Relaxed surfaces of Sc4C3 (I-43d)

Miller indices refer to the conventional cell with roughly a = 7.2 Å. A slab's termination, or an adsorbate's site, needn't be the most stable one. Unless it was free, the lattice is the bulk crystal's, which may come from another functional.

A (110) slab (36 C and 48 Sc atoms), relaxed in r2SCAN+rVV10:
84
Lattice="7.1827 0 0 0 10.1578 0 0 0 30.1368" pbc="T T F"
C 6.455 3.577 7.868
Sc 5.244 7.715 8.148
Sc 1.39 2.786 8.185
C 0.104 7.314 8.37
C 3.516 2.141 8.522
Sc 4.127 4.268 8.652
Sc 5.702 1.88 8.813
Sc 2.163 6.856 8.772
Sc 0.351 9.486 8.836
Sc 6.879 5.208 9.076
Sc 3.205 0.175 9.276
C 1.907 4.613 9.401
C 5.352 9.518 9.406
C 4.564 6.366 9.755
C 0.845 1.268 9.867
C 1.807 8.358 10.471
Sc 3.179 2.602 10.778
C 5.329 3.131 10.8
Sc 6.831 7.608 10.76
Sc 3.939 8.159 11.128
Sc 0.296 3.089 11.186
Sc 5.701 0.531 11.319
Sc 2.141 5.586 11.345
Sc 1.378 0.031 11.726
Sc 5.021 5.113 11.682
C 3.535 0.61 11.859
C 7.158 5.754 11.935
C 6.306 8.897 12.533
C 2.629 3.83 12.59
C 3.579 6.962 13.038
C 7.167 1.884 13.109
Sc 5.016 2.585 13.281
Sc 1.428 7.636 13.303
Sc 2.122 2.029 13.797
Sc 0.344 4.574 13.809
Sc 5.715 7.104 13.757
Sc 3.916 9.655 13.778
Sc 6.797 0.004 14.298
Sc 3.221 5.089 14.296
C 1.776 9.528 14.432
C 5.373 4.463 14.464
C 4.482 1.27 15.068
C 0.974 6.349 15.068
C 1.776 3.169 15.705
C 5.373 8.234 15.672
Sc 6.797 2.535 15.838
Sc 3.221 7.608 15.841
Sc 2.122 0.511 16.34
Sc 0.344 8.124 16.328
Sc 3.916 3.042 16.359
Sc 5.715 5.593 16.38
Sc 1.428 5.062 16.834
Sc 5.016 10.112 16.855
C 7.167 0.655 17.028
C 3.579 5.735 17.098
C 2.629 8.868 17.547
C 6.306 3.8 17.603
C 7.158 6.943 18.201
C 3.535 1.929 18.278
Sc 1.378 2.509 18.411
Sc 5.021 7.584 18.455
Sc 5.701 2.008 18.818
Sc 2.141 7.111 18.792
Sc 3.939 4.539 19.009
Sc 0.296 9.608 18.95
C 5.329 9.567 19.336
Sc 6.831 5.089 19.377
Sc 3.179 10.095 19.359
C 1.807 4.339 19.666
C 0.845 1.271 20.27
C 4.564 6.332 20.381
C 5.352 3.179 20.731
C 1.907 8.084 20.736
Sc 3.205 2.364 20.861
Sc 6.879 7.489 21.06
Sc 5.702 0.66 21.324
Sc 0.351 3.211 21.301
Sc 2.163 5.841 21.365
Sc 4.127 8.429 21.485
C 3.516 0.398 21.615
C 0.104 5.383 21.767
Sc 5.244 4.983 21.988
Sc 1.39 9.911 21.951
C 6.455 9.121 22.269

A (100) slab (30 C and 40 Sc atoms), relaxed in r2SCAN+rVV10 with the first 26 atoms held:
70
Lattice="7.1827 0 0 0 7.1827 0 0 0 32.8567" pbc="T T F"
Sc 1.437 5.028 13.196
Sc 5.746 5.746 13.196
C 3.591 5.387 13.735
Sc 3.233 0.359 14.274
Sc 3.95 3.233 14.274
C 5.387 0.898 14.633
C 1.796 2.694 14.633
Sc 0.359 0.359 14.991
Sc 6.824 3.233 14.991
C 0 5.387 15.531
Sc 2.154 5.028 16.07
Sc 5.028 5.746 16.07
C 2.694 0 16.428
C 4.489 3.591 16.428
Sc 5.028 1.437 16.787
Sc 2.154 2.154 16.787
C 0 1.796 17.326
Sc 6.824 3.95 17.865
Sc 0.359 6.824 17.865
C 1.796 4.489 18.224
C 5.387 6.285 18.224
Sc 3.95 3.95 18.583
Sc 3.233 6.824 18.583
C 3.591 1.796 19.122
Sc 5.746 1.437 19.661
Sc 1.437 2.154 19.661
Sc 0.825 7.046 7.66
Sc 6.57 3.213 7.977
C 0.053 5.201 8.545
C 6.938 1.149 8.925
Sc 5.081 5.775 8.88
Sc 2.233 4.788 8.955
C 4.451 3.628 9.134
C 2.712 7.045 9.113
Sc 1.92 1.955 9.503
Sc 4.767 1.474 9.665
C 6.952 1.884 10.214
Sc 0.268 6.806 10.564
Sc 6.829 4.028 10.747
C 5.352 6.162 11.026
C 1.817 4.439 11.089
Sc 3.969 3.929 11.372
Sc 3.183 6.76 11.375
C 3.606 1.743 11.824
Sc 5.766 1.441 12.467
Sc 1.464 2.137 12.451
C 0.864 0.001 12.81
C 6.255 3.586 12.866
C 0.864 -0.001 20.047
C 6.255 3.597 19.991
Sc 1.464 5.046 20.406
Sc 5.766 5.741 20.39
C 3.606 5.439 21.033
Sc 3.183 0.423 21.481
Sc 3.969 3.254 21.484
C 5.352 1.02 21.831
C 1.817 2.744 21.768
Sc 6.829 3.155 22.11
Sc 0.268 0.377 22.293
C 6.952 5.299 22.642
Sc 4.767 5.708 23.192
Sc 1.92 5.227 23.353
C 2.712 0.137 23.744
C 4.451 3.555 23.723
Sc 2.233 2.395 23.902
C 6.938 6.034 23.932
Sc 5.081 1.408 23.976
C 0.053 1.982 24.312
Sc 6.57 3.97 24.879
Sc 0.825 0.137 25.197
